Relaxed structures: Si0.21875Ge0.78125/Si0.875Sn0.125 on Si0.25Ge0.75(110)

Each layer is strained to the substrate's lattice, and an alloy is one quasirandom cell.

Bulk Si0.21875Ge0.78125, strained in its (110) plane (25 Ge and 7 Si atoms), relaxed in r2SCAN+rVV10:
32
Lattice="7.9139 0 0 0 11.192 0 0 0 7.9158" pbc="T T T"
Ge 0.022 0.028 0.993
Si 1.962 4.185 0.995
Ge 5.954 4.163 1.019
Ge 0.024 5.591 1.021
Ge 3.935 5.554 0.994
Si 1.965 9.805 0.998
Ge 5.948 9.798 0.993
Ge 3.934 11.168 0.999
Ge 1.949 2.793 2.947
Ge 1.943 8.407 2.946
Ge 3.977 1.42 2.961
Si 7.898 1.4 2.986
Si 5.966 2.765 2.967
Si 0.008 6.997 2.96
Ge 3.948 7 2.964
Ge 5.969 8.377 2.967
Ge 3.956 0.005 4.94
Si 0.001 0.054 4.944
Ge 1.967 4.192 4.943
Ge 5.949 4.17 4.916
Ge 0.002 5.619 4.915
Ge 3.957 5.584 4.943
Ge 1.94 9.827 4.94
Ge 5.973 9.82 4.944
Si 0.007 1.379 6.909
Ge 3.948 1.399 6.935
Ge 1.942 2.799 6.949
Ge 5.97 2.77 6.927
Ge 0.004 6.988 6.934
Ge 3.952 6.995 6.93
Ge 1.969 8.429 6.949
Ge 5.943 8.398 6.927

A superlattice of the two layers (50 Ge, 70 Si and 8 Sn atoms), relaxed in r2SCAN:
128
Lattice="7.9139 0 0 0 11.192 0 0 0 31.5377" pbc="T T T"
Ge 0.045 0.05 0.989
Ge 3.936 0.062 0.986
Si 1.988 4.084 1.028
Ge 5.926 4.096 1.01
Ge 3.926 5.519 0.963
Si 2.007 9.808 0.992
Ge 0.032 5.449 1.132
Ge 5.938 9.906 1.133
Ge 3.944 6.983 2.945
Si 0.006 1.389 3.008
Ge 3.965 1.414 3.01
Si 5.963 2.729 2.98
Ge 1.96 2.783 3.022
Si 0.022 6.97 2.982
Ge 1.949 8.41 2.95
Ge 5.974 8.356 2.998
Ge 5.96 4.159 4.921
Ge 3.967 5.581 4.949
Si 0.003 0.035 4.964
Ge 1.967 4.203 4.988
Ge 0.002 5.629 4.961
Ge 1.939 9.802 4.967
Ge 5.986 9.785 4.987
Ge 3.964 11.158 4.963
Si 0.01 1.364 6.929
Ge 5.974 2.759 6.942
Ge 3.953 1.382 6.953
Ge 1.945 2.787 6.976
Ge 0.005 6.977 6.987
Ge 3.96 6.981 6.955
Ge 1.972 8.413 6.981
Ge 5.949 8.388 6.98
Ge 0.026 0.021 8.939
Si 1.965 4.166 8.94
Ge 3.935 5.54 8.941
Si 1.967 9.795 8.941
Ge 3.934 11.162 8.949
Ge 5.954 4.144 8.964
Ge 0.027 5.571 8.979
Ge 5.949 9.793 8.954
Ge 3.977 1.41 10.919
Si 7.898 1.389 10.937
Ge 1.948 2.781 10.889
Si 5.967 2.752 10.918
Si 0.007 6.982 10.913
Ge 3.947 6.986 10.922
Ge 1.942 8.398 10.889
Ge 5.97 8.367 10.924
Ge 3.956 0.002 12.909
Si 7.91 0.056 12.903
Ge 5.949 4.145 12.877
Ge 1.964 4.174 12.883
Ge 3.958 5.57 12.912
Ge 7.911 5.608 12.868
Ge 1.935 9.822 12.88
Ge 5.974 9.812 12.898
Si 0.002 1.354 14.896
Ge 3.944 1.375 14.933
Ge 1.939 2.797 14.895
Ge 5.964 2.773 14.919
Ge 3.95 6.981 14.915
Ge 7.913 6.972 14.892
Ge 1.966 8.426 14.887
Ge 5.94 8.405 14.891
Si 1.966 4.235 16.824
Si 5.938 4.228 16.841
Si 7.894 5.575 16.838
Si 5.935 9.815 16.817
Si 7.896 11.166 16.836
Si 3.966 5.566 16.868
Si 1.967 9.806 16.851
Si 3.963 11.133 16.867
Si 1.98 2.683 18.58
Si 3.98 1.437 18.69
Si 7.877 1.439 18.712
Si 5.916 2.828 18.737
Si 7.861 7.016 18.705
Si 1.97 8.285 18.66
Si 5.927 8.444 18.719
Si 3.992 7.015 18.757
Si 7.801 5.557 20.547
Si 5.914 9.974 20.548
Si 7.824 0.148 20.696
Si 4.043 0.19 20.676
Sn 1.993 4.136 20.657
Si 5.9 4.185 20.707
Si 4.041 5.669 20.716
Sn 2 9.841 20.696
Si 3.989 1.422 22.72
Si 7.875 1.417 22.718
Si 5.933 2.834 22.708
Sn 0.071 6.908 22.682
Si 3.898 6.911 22.724
Sn 5.832 8.544 22.653
Si 1.973 2.712 22.791
Si 2.105 8.396 22.796
Si 0 0.008 24.655
Si 3.967 0.028 24.671
Si 1.989 4.154 24.677
Si 5.917 4.183 24.659
Si 3.962 5.548 24.664
Si 2.003 9.816 24.67
Si 7.905 5.456 24.758
Si 5.928 9.928 24.753
Si 3.97 1.442 26.548
Si 1.991 2.686 26.488
Si 7.874 7.005 26.545
Si 1.977 8.298 26.494
Si 7.896 1.438 26.556
Si 5.912 2.809 26.572
Si 3.99 7.016 26.552
Si 5.932 8.44 26.561
Si 7.802 5.581 28.414
Si 5.922 9.947 28.412
Si 7.829 0.126 28.527
Si 4.048 0.156 28.503
Sn 1.992 4.168 28.536
Si 5.906 4.2 28.525
Si 4.047 5.682 28.524
Sn 2 9.819 28.558
Si 3.995 1.432 30.515
Si 7.881 1.428 30.521
Si 5.94 2.821 30.504
Si 3.902 6.913 30.535
Sn 5.832 8.536 30.525
Si 1.976 2.702 30.642
Sn 0.069 6.913 30.558
Si 2.107 8.383 30.666
